Relaxed structures: P-3m1 La2O2S(0001) on P63/mmc InSe(0001)

1 cell of La2O2S(0001) on 1 of InSe(0001), with [2-1-10] along [11-20]; the film is strained by −0.4% and −0.4% in the plane and +0.4% along its normal. The learned potential PET-MAD placed the film on the substrate, for up to three pairs of terminations. DFT then relaxed up to 6 Å on each side of the interface, with the rest of the substrate held and the rest of the film rigid, and the same atoms of each slab alone.

The interface (6 In, 6 La, 6 O, 3 S and 6 Se atoms), relaxed in r2SCAN+rVV10:
27
Lattice="4.0256 0 0 -2.0128 3.4863 0 0 0 57.6" pbc="T T F"
Se 0.006 2.33 6.776
In 2.019 1.17 8.046
In 2.013 1.162 10.844
Se 0 2.324 12.111
Se 2.013 1.162 15.24
In 0 2.324 16.508
In 0 2.324 19.299
Se 2.013 1.162 20.566
Se 0 2.324 23.695
In 2.013 1.162 24.96
In 2.013 1.16 27.746
Se 0 2.322 28.986
O 2.014 1.155 31.78
La 0.001 2.318 32.368
S 2.013 3.479 34.319
La 2.013 1.155 36.269
O 0.001 2.317 36.909
O 2.013 1.155 38.697
La 0.001 2.317 39.334
S 2.013 3.479 41.284
La 2.013 1.155 43.234
O 0.001 2.317 43.871
O 2.013 1.155 45.659
La -0.006 2.314 46.294
S 2.009 3.48 48.257
La 2.007 1.152 50.229
O -0.004 2.313 50.804

The strained slab of P-3m1 La2O2S(0001) alone (6 La, 6 O and 3 S atoms), relaxed in r2SCAN+rVV10:
15
Lattice="4.0256 0 0 -2.0128 3.4863 0 0 0 33.6" pbc="T T F"
O 2.015 1.152 7.305
La 0.001 2.315 7.882
S 2.014 3.476 9.833
La 2.014 1.152 11.783
O 0.001 2.314 12.425
O 2.014 1.152 14.213
La 0.001 2.314 14.85
S 2.014 3.476 16.8
La 2.014 1.152 18.75
O 0.001 2.314 19.387
O 2.014 1.152 21.175
La -0.006 2.311 21.81
S 2.009 3.477 23.773
La 2.008 1.149 25.745
O -0.004 2.311 26.32
